Relaxed structures from a DFT study of interstitial O in amorphous InGaZnO4

They can include metastable forms and reference structures, such as a clean host or a free molecule. Learned potentials proposed many of the starting structures, and made any amorphous part.

A periodic cell (Ga24In24O97Zn24), relaxed in r2SCAN:
169
Lattice="12.9229 0 0 0 12.9229 0 0 0 12.9229" pbc="T T T"
O 5.794 0.782 0.133
Ga 11.188 1.937 0.062
O 9.707 2.989 0.091
O 8.517 8.381 0.075
Ga 7.012 5.043 0.174
Ga 12.72 10.847 0.304
O 8.842 5.548 0.563
O 1.583 3.953 0.652
O 11.256 9.887 0.745
In 3.795 0.641 0.784
O 10.798 0.189 0.852
O 6.377 10.444 0.949
Ga 3.394 4.169 1.05
Ga 9.676 7.148 0.957
In 6.768 8.41 1.245
O 4.695 8.034 1.336
O 3.372 11.049 1.386
O 8.02 12.82 1.47
Ga 0.17 0.757 1.689
O 12.05 2.333 1.715
O 6.972 3.859 1.664
O 0.329 11.833 1.699
Ga 1.824 6.872 1.848
Zn 6.591 1.12 1.884
In 9.175 3.951 1.918
O 2.034 0.948 1.996
In 12.829 4.346 1.954
Ga 5.124 11.076 2.083
O 4.175 2.901 2.167
O 3.187 5.659 2.198
Ga 9.626 12.861 2.273
O 10.381 7.665 2.541
O 4.974 12.843 2.508
Zn 10.887 9.564 2.621
Zn 2.124 11.866 2.612
O 2.244 8.464 2.683
O 0.386 6.256 2.812
O 7.275 7.249 2.819
O 10.941 4.512 2.917
Ga 4.059 8.445 2.977
O 10.322 11.457 3.257
O 9.573 1.442 3.396
O 3.639 3.149 3.521
O 4.954 9.959 3.519
Ga 6.726 3.694 3.553
O 12.773 0.78 3.669
O 6.518 1.839 3.71
Zn 11.053 6.329 3.783
In 11.377 2.422 3.871
O 0.397 3.482 3.925
O 8.478 4.226 3.897
Zn 3.863 5.109 3.905
In 1.863 2.038 4.026
Zn 1.277 9.328 4.129
O 12.25 9.726 4.07
O 5.732 4.982 4.315
Ga 6.351 6.721 4.262
O 1.615 11.226 4.303
Zn 5.022 0.647 4.356
O 4.565 7.391 4.385
In 12.405 11.863 4.527
Zn 0.948 6.291 4.741
O 8.001 9.847 4.721
O 3.178 0.778 4.838
Zn 8.144 1.322 4.786
Zn 9.236 11.297 4.873
Zn 6.062 10.258 5.069
O 2.695 5.532 5.412
O 10.256 7.594 5.388
O 12.17 5.72 5.463
O 1.513 8.007 5.554
Ga 8.575 8.367 5.634
O 5.136 12.043 5.61
Zn 9.227 3.982 5.65
Zn 11.582 8.946 5.656
O 7.144 7.221 5.835
O 11.011 2.953 5.886
Zn 12.817 3.925 5.944
Zn 3.383 7.404 5.903
O 8.162 12.615 5.899
O 7.792 2.747 6.034
O 10.863 11.752 6.042
In 2.741 12.117 6.011
O 1.735 2.96 6.287
O 0.646 12.767 6.403
Ga 2.871 4.342 6.796
Zn 10.91 6.263 6.828
O 5.921 9.868 6.991
O 2.526 10.336 6.952
Zn 6.491 12.033 6.967
Zn 1.216 8.998 7.245
O 4.549 3.741 7.258
O 12.281 9.59 7.301
O 9.664 4.848 7.42
O 8.681 8.772 7.456
In 9.417 12.477 7.625
In 1.001 1.57 7.745
Ga 7.651 2.233 7.735
O 4.114 7.751 7.674
Zn 4.158 9.871 7.734
In 12.361 11.692 7.736
In 6.607 8.089 7.824
O 2.932 0.588 7.884
O 6.269 1.015 7.954
O 12.794 3.56 8.039
In 10.844 2.861 8.171
O 9.263 1.516 8.276
In 4.433 1.961 8.336
O 2.302 5.345 8.265
O 11.296 7.208 8.417
O 12.017 0.91 8.498
Zn 5.749 4.647 8.574
In 10.395 9.131 8.593
O 6.883 6.205 8.68
O 7.613 11.817 8.672
Ga 8.505 5.199 8.839
O 10.557 11.25 8.841
O 7.477 3.626 8.919
Ga 2.944 6.991 8.874
O 1.411 8.037 8.982
Zn 0.764 4.659 9.269
O 4.082 10.868 9.396
O 0.841 11.732 9.463
Ga 12.658 7.503 9.595
Ga 6.476 12.918 9.757
O 4.703 3.56 9.946
O 6.309 8.753 9.936
In 2.883 12.557 9.872
O 1.48 1.479 10.044
O 4.753 0.777 10.094
O 10.308 3.732 10.088
Zn 8.102 10.648 10.169
O 9.072 8.982 10.271
O 8.966 6.017 10.419
O 3.764 6.526 10.443
O 11.911 9.013 10.354
In 12.561 0.423 10.49
O 12.779 5.928 10.524
Ga 5.189 10.068 10.605
Zn 0.407 10.258 10.564
O 7.402 1.194 10.787
O 1.853 4.329 10.943
Ga 3.69 4.724 10.888
In 8.797 2.653 11.044
In 7.665 7.515 11.008
O 6.395 11.429 11.025
O 10.565 1.094 11.265
In 10.704 5.374 11.452
In 5.626 2.248 11.555
O 11.96 11.624 11.662
O 7.073 3.774 11.78
O 4.028 9.331 11.84
In 1.683 2.436 11.933
In 10.326 9.213 11.942
O 9.001 11.185 11.914
O 2.923 12.355 11.995
Ga 10.289 12.381 12.125
Ga 0.839 5.448 12.174
O 1.179 9.992 12.342
O 10.864 7.21 12.446
O 0.059 1.299 12.513
O 3.644 2.437 12.531
O 6.37 6.74 12.507
In 4.1 7.229 12.457
O 4.295 5.045 12.609
Ga 2.894 10.594 12.592
O 12.19 4.679 12.799
Zn 7.202 11.925 12.838
O 1.847 6.824 12.907

A periodic cell (Ga24In24O97Zn24), relaxed in HSE06:
169
Lattice="12.9229 0 0 0 12.9229 0 0 0 12.9229" pbc="T T T"
O 5.777 0.813 0.133
Ga 11.185 1.925 0.078
O 9.691 2.953 0.133
O 8.512 8.38 0.074
Ga 7.026 5.049 0.172
Ga 12.735 10.841 0.285
O 1.567 3.964 0.649
O 8.852 5.551 0.56
O 11.275 9.878 0.721
In 3.792 0.657 0.77
O 10.802 0.179 0.858
Ga 9.681 7.152 0.944
Ga 3.375 4.187 1.048
O 6.375 10.426 0.964
In 6.765 8.399 1.244
O 4.699 8.017 1.327
O 3.364 11.005 1.388
O 8.026 12.81 1.466
Ga 0.176 0.752 1.686
O 12.057 2.324 1.717
O 6.984 3.891 1.666
O 0.339 11.835 1.669
Zn 6.588 1.094 1.879
In 9.178 3.972 1.919
Ga 1.817 6.865 1.854
O 2.04 0.939 1.996
In 12.822 4.335 1.953
Ga 5.108 11.059 2.08
O 4.142 2.916 2.162
O 3.178 5.66 2.206
Ga 9.628 12.848 2.273
O 10.397 7.661 2.521
O 4.952 12.828 2.489
Zn 10.9 9.567 2.607
Zn 2.117 11.853 2.593
O 2.249 8.448 2.694
O 0.386 6.237 2.816
O 7.266 7.263 2.823
O 10.946 4.5 2.911
Ga 4.064 8.427 2.968
O 10.303 11.436 3.244
O 9.594 1.403 3.418
O 3.615 3.147 3.488
Ga 6.737 3.687 3.545
O 4.959 9.939 3.51
O 12.768 0.76 3.662
O 6.515 1.834 3.697
Zn 11.078 6.327 3.766
In 11.38 2.404 3.867
O 0.395 3.45 3.914
O 8.491 4.186 3.893
Zn 3.869 5.098 3.91
In 1.864 2.026 4.012
Zn 1.284 9.337 4.129
O 12.257 9.745 4.071
Zn 5.007 0.634 4.343
O 5.745 4.977 4.301
Ga 6.351 6.718 4.263
O 1.617 11.241 4.302
O 4.566 7.379 4.379
In 12.416 11.866 4.546
O 8.006 9.849 4.744
Zn 8.143 1.324 4.783
Zn 0.952 6.29 4.754
O 3.173 0.804 4.872
Zn 9.238 11.302 4.868
Zn 6.058 10.251 5.072
O 2.696 5.52 5.418
O 10.266 7.609 5.387
O 12.174 5.713 5.468
O 1.513 8.014 5.556
Ga 8.582 8.365 5.635
O 5.141 12.039 5.603
Zn 9.233 3.953 5.66
Zn 11.591 8.964 5.658
O 7.147 7.23 5.828
O 11.012 2.938 5.878
Zn 12.799 3.908 5.944
Zn 3.383 7.394 5.899
O 8.17 12.614 5.904
O 7.786 2.739 6.038
O 10.874 11.763 6.038
In 2.728 12.13 6.013
O 1.704 2.965 6.313
O 0.644 12.768 6.421
Ga 2.851 4.336 6.806
Zn 10.902 6.268 6.825
O 2.542 10.356 6.946
O 5.923 9.861 7
Zn 6.494 12.05 6.963
Zn 1.227 9.018 7.243
O 4.518 3.727 7.275
O 12.291 9.613 7.302
O 9.667 4.845 7.432
O 8.692 8.756 7.46
In 9.416 12.486 7.616
Ga 7.649 2.233 7.74
O 4.086 7.758 7.676
Zn 4.159 9.871 7.748
In 12.355 11.702 7.746
In 0.995 1.567 7.76
In 6.629 8.1 7.824
O 2.926 0.603 7.908
O 6.267 1.022 7.96
O 12.772 3.548 8.066
O 9.272 1.52 8.248
In 10.836 2.865 8.195
In 4.435 1.957 8.346
O 2.29 5.351 8.267
O 11.306 7.233 8.402
O 12.024 0.906 8.518
Zn 5.737 4.644 8.564
O 6.87 6.209 8.644
In 10.396 9.136 8.592
O 7.619 11.839 8.678
Ga 8.481 5.208 8.825
O 10.543 11.248 8.814
O 7.463 3.639 8.896
Ga 2.932 6.995 8.877
O 1.404 8.044 8.982
Zn 0.755 4.665 9.269
O 4.085 10.87 9.413
O 0.846 11.743 9.463
Ga 12.655 7.516 9.589
Ga 6.486 0.005 9.77
O 6.327 8.752 9.94
In 2.891 12.561 9.881
O 4.693 3.565 9.957
O 4.761 0.779 10.095
O 1.478 1.477 10.062
O 10.293 3.724 10.12
Zn 8.119 10.663 10.164
O 9.081 8.991 10.273
O 11.91 9.023 10.35
O 8.958 6.027 10.4
O 3.743 6.526 10.447
In 12.573 0.43 10.5
O 12.769 5.943 10.519
Ga 5.205 10.068 10.605
Zn 0.416 10.26 10.552
O 7.4 1.226 10.776
O 1.836 4.336 10.949
Ga 3.674 4.726 10.891
In 7.68 7.527 11.018
O 6.41 11.429 11.027
In 8.796 2.661 11.096
O 10.574 1.095 11.282
In 10.711 5.392 11.421
In 5.619 2.257 11.552
O 11.975 11.637 11.656
O 7.07 3.772 11.791
O 4.048 9.328 11.839
In 1.672 2.451 11.932
In 10.331 9.213 11.934
O 9.025 11.186 11.912
O 2.951 12.347 12
Ga 10.31 12.379 12.129
Ga 0.826 5.456 12.178
O 1.195 10 12.324
O 10.844 7.215 12.419
O 0.063 1.313 12.516
O 3.624 2.442 12.519
O 6.38 6.735 12.498
In 4.098 7.228 12.451
O 4.271 5.058 12.607
Ga 2.91 10.587 12.587
O 12.174 4.704 12.799
O 1.836 6.823 12.917
Zn 7.231 11.877 12.851

A periodic cell (Ga24In24O97Zn24, charge -1, net moment 1 μB), relaxed in r2SCAN:
169
Lattice="12.9229 0 0 0 12.9229 0 0 0 12.9229" pbc="T T T"
Ga 11.146 1.92 0.043
O 5.801 0.705 0.104
O 9.652 2.957 0.083
O 8.499 8.352 0.055
Ga 6.924 5.036 0.206
Ga 12.705 10.818 0.261
O 8.729 5.538 0.646
In 3.783 0.442 0.671
O 1.573 4.004 0.739
O 11.246 9.858 0.72
O 10.768 0.162 0.82
Ga 9.646 7.1 0.939
O 6.386 10.433 0.946
Ga 3.372 4.157 1.238
In 6.766 8.397 1.247
O 4.685 8.124 1.333
O 3.367 11.047 1.348
O 7.998 12.789 1.466
O 0.333 11.813 1.635
Ga 0.127 0.741 1.673
O 12.002 2.344 1.68
O 6.827 3.82 1.67
Ga 1.772 6.935 1.842
O 2.022 0.939 1.919
Zn 6.571 1.077 1.868
In 9.109 3.899 1.911
In 12.754 4.379 1.919
Ga 5.118 11.036 2.078
O 3.22 5.849 2.192
Ga 9.61 12.844 2.252
O 10.347 7.668 2.512
O 4.947 12.818 2.474
Zn 10.878 9.56 2.609
Zn 2.093 11.87 2.57
O 2.221 8.523 2.685
O 0.344 6.289 2.792
O 7.206 7.224 2.833
O 3.65 3.302 2.868
O 10.878 4.522 2.884
Ga 4.038 8.412 2.996
O 10.279 11.431 3.236
O 9.524 1.448 3.348
O 4.925 9.955 3.523
O 12.668 0.728 3.582
Ga 6.659 3.691 3.563
O 6.472 1.83 3.684
In 2.06 2.245 3.804
In 11.369 2.397 3.819
O 0.394 3.469 3.818
Zn 11.031 6.342 3.754
O 8.414 4.203 3.874
Zn 3.821 5.052 3.861
O 12.249 9.741 4.069
Zn 1.296 9.358 4.176
Zn 5.013 0.629 4.324
Ga 6.309 6.712 4.3
O 1.629 11.26 4.274
O 5.677 4.969 4.36
O 4.565 7.44 4.447
In 12.394 11.867 4.53
Zn 0.947 6.294 4.721
O 7.98 9.833 4.712
O 3.182 0.906 4.785
Zn 8.122 1.328 4.763
Zn 9.202 11.295 4.855
Zn 6.042 10.243 5.064
O 2.698 5.527 5.371
O 12.139 5.733 5.377
O 10.248 7.613 5.383
Zn 9.195 3.956 5.621
O 1.481 8 5.572
Ga 8.57 8.369 5.644
O 5.084 12.041 5.577
Zn 11.594 8.938 5.657
O 10.968 2.946 5.804
Zn 12.796 3.936 5.857
O 7.147 7.208 5.855
Zn 3.352 7.374 5.94
In 2.765 12.162 5.947
O 8.097 12.611 5.868
O 7.743 2.735 6.025
O 10.82 11.781 6.032
O 1.731 3.036 6.101
O 0.61 12.756 6.333
Ga 2.848 4.361 6.815
Zn 10.934 6.228 6.802
O 2.54 10.325 6.835
O 5.923 9.889 6.983
Zn 6.415 12.089 6.963
O 4.535 3.791 7.306
Zn 1.219 9.037 7.257
O 12.281 9.632 7.291
O 9.627 4.866 7.367
In 1.067 1.599 7.539
O 8.672 8.796 7.46
In 9.356 12.459 7.596
Ga 7.597 2.225 7.733
O 4.128 7.765 7.7
Zn 4.139 9.874 7.681
In 12.338 11.743 7.731
O 2.947 0.42 7.82
In 6.587 8.098 7.821
O 12.679 3.736 7.889
O 6.176 1.056 7.983
In 10.853 2.857 8.127
O 9.256 1.516 8.212
O 2.229 5.504 8.162
In 4.251 2.019 8.442
O 11.319 7.218 8.364
O 12.149 0.991 8.505
Zn 5.741 4.643 8.614
In 10.406 9.137 8.586
O 6.874 6.219 8.707
O 7.565 11.839 8.659
O 2.236 2.829 8.833
Ga 8.496 5.211 8.797
O 10.537 11.277 8.826
O 7.494 3.628 8.922
Ga 2.949 7.026 8.918
O 1.432 8.126 9.03
Zn 0.941 4.444 9.219
O 4.058 10.791 9.377
O 0.817 11.706 9.44
Ga 12.687 7.466 9.545
Ga 6.427 0.027 9.75
In 2.886 12.483 9.824
O 6.326 8.757 9.929
O 4.706 0.779 10.145
O 4.78 3.587 10.061
O 10.318 3.706 10.061
Zn 8.059 10.631 10.139
O 1.625 1.328 10.342
O 9.062 8.974 10.253
O 11.896 8.965 10.335
O 8.984 6.006 10.385
In 12.604 0.43 10.502
O 12.82 5.895 10.468
O 3.745 6.492 10.489
Zn 0.407 10.205 10.515
Ga 5.175 10.04 10.6
O 7.393 1.203 10.778
In 8.769 2.688 11.016
O 1.878 4.321 11.047
Ga 3.708 4.701 10.985
In 7.653 7.48 10.989
O 6.363 11.423 11.002
O 10.574 1.087 11.232
In 10.782 5.38 11.324
In 5.624 2.242 11.609
O 11.956 11.609 11.628
O 7.065 3.773 11.815
O 4.024 9.26 11.819
In 10.309 9.178 11.925
O 8.983 11.178 11.883
O 2.954 12.217 11.942
In 1.707 2.462 12.123
Ga 0.836 5.483 12.148
Ga 10.283 12.367 12.072
O 1.151 9.929 12.311
O 10.828 7.161 12.427
O 0.033 1.301 12.537
O 6.332 6.739 12.498
In 4.08 7.186 12.523
Ga 2.874 10.482 12.58
O 12.195 4.675 12.75
O 4.292 5.002 12.733
O 3.679 2.43 12.793
Zn 7.197 11.908 12.811
O 1.813 6.868 12.899

A periodic cell (Ga24In24O97Zn24, charge -1, net moment 1 μB), relaxed in HSE06:
169
Lattice="12.9229 0 0 0 12.9229 0 0 0 12.9229" pbc="T T T"
O 5.783 0.727 0.101
Ga 11.146 1.914 0.054
O 9.645 2.935 0.114
O 8.492 8.354 0.055
Ga 6.948 5.039 0.201
Ga 12.724 10.81 0.241
O 8.749 5.542 0.64
In 3.779 0.449 0.663
O 1.557 4.005 0.734
O 11.268 9.848 0.694
O 10.781 0.157 0.827
Ga 9.652 7.111 0.93
O 6.389 10.427 0.965
Ga 3.348 4.174 1.235
In 6.764 8.396 1.247
O 4.692 8.103 1.324
O 3.367 11.037 1.347
O 8.01 12.805 1.44
O 0.352 11.814 1.599
Ga 0.122 0.732 1.67
O 12.005 2.336 1.684
O 6.855 3.846 1.67
Ga 1.764 6.931 1.842
O 2.019 0.934 1.924
Zn 6.571 1.064 1.861
In 9.123 3.921 1.911
In 12.754 4.364 1.923
Ga 5.107 11.029 2.08
O 3.21 5.852 2.195
Ga 9.611 12.836 2.247
O 10.367 7.667 2.495
O 4.939 12.812 2.461
Zn 10.882 9.571 2.592
Zn 2.087 11.866 2.562
O 2.224 8.514 2.684
O 0.35 6.27 2.795
O 7.206 7.248 2.835
O 3.629 3.313 2.858
O 10.889 4.512 2.881
Ga 4.04 8.399 2.982
O 10.234 11.402 3.212
O 9.539 1.413 3.366
O 4.926 9.939 3.516
O 12.632 0.693 3.565
Ga 6.678 3.688 3.553
O 6.467 1.831 3.673
Zn 11.056 6.34 3.739
In 2.069 2.239 3.784
In 11.37 2.375 3.817
O 0.396 3.43 3.812
O 8.434 4.168 3.87
Zn 3.833 5.058 3.858
O 12.252 9.767 4.069
Zn 1.297 9.365 4.166
Zn 4.999 0.625 4.313
O 5.695 4.971 4.337
Ga 6.314 6.716 4.294
O 1.635 11.27 4.277
O 4.563 7.426 4.431
In 12.415 11.87 4.564
Zn 0.949 6.295 4.732
O 7.977 9.836 4.74
O 3.171 0.916 4.796
Zn 8.12 1.333 4.758
Zn 9.198 11.301 4.847
Zn 6.033 10.234 5.072
O 2.701 5.515 5.374
O 12.143 5.729 5.383
O 10.254 7.63 5.383
Zn 9.204 3.932 5.632
O 1.487 8.008 5.564
Ga 8.572 8.369 5.648
O 5.082 12.042 5.576
Zn 11.592 8.962 5.654
O 10.973 2.929 5.795
O 7.146 7.219 5.846
Zn 12.774 3.921 5.868
Zn 3.354 7.367 5.931
O 8.104 12.614 5.871
O 7.741 2.729 6.028
O 10.827 11.787 6.029
In 2.766 12.169 5.952
O 1.703 3.035 6.138
O 0.609 12.75 6.351
Ga 2.834 4.355 6.816
Zn 10.924 6.235 6.8
O 2.549 10.342 6.836
O 5.915 9.877 6.993
Zn 6.42 12.109 6.957
Zn 1.225 9.05 7.249
O 4.507 3.766 7.317
O 12.287 9.651 7.29
O 9.628 4.865 7.378
O 8.679 8.778 7.467
In 1.065 1.586 7.552
In 9.359 12.47 7.583
Ga 7.598 2.225 7.736
O 4.097 7.764 7.7
Zn 4.133 9.867 7.701
In 12.335 11.746 7.745
O 2.946 0.425 7.828
In 6.603 8.104 7.822
O 12.652 3.733 7.912
O 6.176 1.062 7.988
O 9.265 1.521 8.188
In 10.845 2.859 8.159
O 2.23 5.484 8.175
In 4.247 2.011 8.449
O 11.323 7.244 8.351
O 12.159 0.989 8.523
Zn 5.73 4.632 8.606
In 10.403 9.141 8.586
O 6.859 6.214 8.663
O 7.576 11.86 8.659
Ga 8.472 5.218 8.786
O 10.524 11.274 8.798
O 2.219 2.799 8.869
O 7.482 3.635 8.905
Ga 2.934 7.02 8.917
O 1.42 8.117 9.019
Zn 0.923 4.449 9.224
O 4.057 10.791 9.398
O 0.821 11.712 9.438
Ga 12.677 7.475 9.542
Ga 6.438 0.036 9.753
In 2.891 12.487 9.832
O 6.334 8.743 9.933
O 4.714 0.78 10.137
O 4.763 3.59 10.072
O 10.296 3.702 10.093
Zn 8.088 10.659 10.139
O 9.067 8.986 10.257
O 11.894 8.976 10.329
O 1.632 1.32 10.353
O 8.97 6.017 10.37
In 12.623 0.436 10.512
O 12.801 5.908 10.47
O 3.721 6.493 10.492
Zn 0.418 10.202 10.503
Ga 5.193 10.037 10.597
O 7.388 1.227 10.771
Ga 3.685 4.703 10.986
In 7.668 7.495 11.002
O 6.38 11.421 10.996
In 8.766 2.689 11.062
O 1.855 4.325 11.054
O 10.585 1.087 11.248
In 10.774 5.391 11.313
In 5.615 2.246 11.602
O 11.976 11.623 11.623
O 7.061 3.764 11.825
O 4.05 9.261 11.826
In 10.312 9.182 11.918
O 9.01 11.184 11.883
O 2.983 12.214 11.944
In 1.703 2.468 12.115
Ga 10.308 12.369 12.08
Ga 0.818 5.49 12.153
O 1.174 9.936 12.292
O 10.803 7.17 12.399
O 0.034 1.32 12.534
O 6.343 6.728 12.491
In 4.082 7.183 12.514
Ga 2.894 10.483 12.574
O 4.261 5.012 12.729
O 3.66 2.428 12.786
O 12.176 4.708 12.762
Zn 7.208 11.886 12.817
O 1.803 6.865 12.904

A periodic cell (Ga24In24O97Zn24, charge -2), relaxed in r2SCAN:
169
Lattice="12.9229 0 0 0 12.9229 0 0 0 12.9229" pbc="T T T"
Ga 11.133 1.91 0.04
O 5.804 0.733 0.117
O 9.649 2.97 0.076
O 8.498 8.361 0.056
Ga 6.922 5.042 0.207
Ga 12.713 10.822 0.2
In 3.786 0.464 0.701
O 1.558 3.992 0.684
O 8.717 5.56 0.657
O 11.277 9.84 0.71
O 10.725 0.162 0.812
Ga 9.653 7.115 0.936
O 6.354 10.414 0.926
Ga 3.344 4.135 1.239
In 6.761 8.386 1.253
O 4.68 8.081 1.371
O 3.349 11.012 1.388
O 7.975 12.75 1.497
O 0.338 11.813 1.585
Ga 0.136 0.746 1.65
O 11.968 2.334 1.683
O 6.832 3.822 1.668
O 2.025 0.929 1.931
Zn 6.577 1.073 1.877
In 9.109 3.913 1.904
In 12.742 4.367 1.895
Ga 1.763 6.915 1.866
Ga 5.105 11.013 2.086
O 3.187 5.805 2.23
Ga 9.6 12.828 2.258
O 10.356 7.678 2.51
O 4.96 12.799 2.472
Zn 10.904 9.569 2.599
Zn 2.07 11.875 2.581
O 2.219 8.501 2.709
O 0.327 6.28 2.811
O 3.624 3.265 2.862
O 10.869 4.539 2.862
O 7.198 7.249 2.865
Ga 4.032 8.391 3.034
O 10.274 11.415 3.233
O 9.521 1.428 3.357
O 4.946 9.929 3.533
O 12.67 0.713 3.567
Ga 6.662 3.688 3.561
O 6.471 1.827 3.687
Zn 11.075 6.348 3.733
In 11.366 2.385 3.809
O 0.363 3.469 3.757
In 2.031 2.241 3.861
O 8.417 4.191 3.873
Zn 3.786 4.984 3.908
O 12.256 9.741 4.075
Zn 1.301 9.339 4.204
Zn 5.019 0.612 4.322
O 5.666 4.967 4.33
Ga 6.285 6.711 4.316
O 1.625 11.244 4.285
O 4.543 7.427 4.496
In 12.415 11.872 4.558
O 3.187 0.856 4.748
O 7.983 9.829 4.731
Zn 8.125 1.326 4.768
Zn 0.97 6.245 4.756
Zn 9.212 11.286 4.86
Zn 6.047 10.248 5.081
O 2.686 5.443 5.432
O 12.14 5.711 5.375
O 10.252 7.61 5.382
Zn 9.205 3.957 5.62
O 1.49 7.974 5.596
Ga 8.57 8.356 5.648
O 5.102 12.038 5.585
Zn 11.585 8.944 5.655
O 10.963 2.936 5.799
Zn 12.797 3.905 5.842
O 7.14 7.203 5.87
O 8.107 12.609 5.871
O 7.753 2.737 6.024
O 1.661 2.971 5.985
Zn 3.341 7.264 6.009
O 10.824 11.776 6.033
In 2.741 12.184 5.975
O 0.615 12.77 6.351
Zn 10.946 6.223 6.794
O 2.538 10.335 6.841
Ga 2.798 4.263 6.953
O 5.93 9.904 7.004
Zn 6.424 12.105 6.97
O 4.633 3.861 7.237
Zn 1.223 9.038 7.252
O 12.285 9.63 7.287
O 9.63 4.878 7.361
O 8.683 8.79 7.465
In 1.104 1.657 7.631
In 9.362 12.462 7.599
Ga 7.6 2.241 7.735
O 4.136 7.802 7.737
Zn 4.14 9.898 7.687
In 12.358 11.747 7.744
O 2.959 0.45 7.838
In 6.591 8.113 7.835
O 12.69 3.718 7.903
O 6.181 1.071 7.984
In 10.87 2.833 8.135
O 2.126 5.706 8.091
O 9.255 1.519 8.213
In 4.266 2.088 8.426
O 11.334 7.216 8.356
O 12.149 0.975 8.513
O 2.392 3.108 8.482
Zn 5.764 4.683 8.565
In 10.419 9.143 8.589
O 6.905 6.251 8.747
O 7.564 11.851 8.668
Ga 8.524 5.216 8.81
O 10.54 11.279 8.82
O 7.508 3.645 8.923
Ga 2.932 7.098 8.955
O 1.425 8.256 9.135
Zn 0.997 4.482 9.177
O 4.021 10.795 9.401
O 0.83 11.64 9.433
Ga 12.683 7.457 9.553
Ga 6.418 0.048 9.749
In 2.873 12.522 9.844
O 6.344 8.798 9.946
O 10.304 3.725 10.041
O 4.703 0.82 10.137
O 4.811 3.622 10.06
Zn 8.033 10.623 10.141
O 1.554 1.272 10.308
O 9.07 8.98 10.254
O 11.906 8.969 10.333
O 9.001 6.018 10.398
Zn 0.605 10.028 10.406
In 12.605 0.362 10.512
O 12.838 5.896 10.476
O 3.722 6.51 10.51
Ga 5.16 10.059 10.613
O 7.391 1.215 10.781
In 8.771 2.696 11.012
O 1.891 4.296 11.006
Ga 3.717 4.708 10.983
In 7.658 7.487 10.991
O 6.34 11.449 11.003
O 10.561 1.095 11.229
In 10.797 5.385 11.318
In 5.621 2.256 11.607
O 11.898 11.594 11.616
O 7.07 3.782 11.818
O 4.034 9.257 11.843
In 10.332 9.191 11.912
O 8.949 11.184 11.884
In 1.706 2.41 12.045
O 3.014 12.222 11.97
Ga 10.249 12.375 12.064
Ga 0.86 5.438 12.152
O 1.178 9.936 12.274
O 10.829 7.166 12.423
O 6.327 6.744 12.499
In 4.065 7.183 12.546
O 0.023 1.285 12.566
Ga 2.891 10.493 12.603
O 12.187 4.667 12.735
O 4.277 5.002 12.744
O 3.661 2.431 12.777
Zn 7.181 11.902 12.819
O 1.806 6.849 12.918
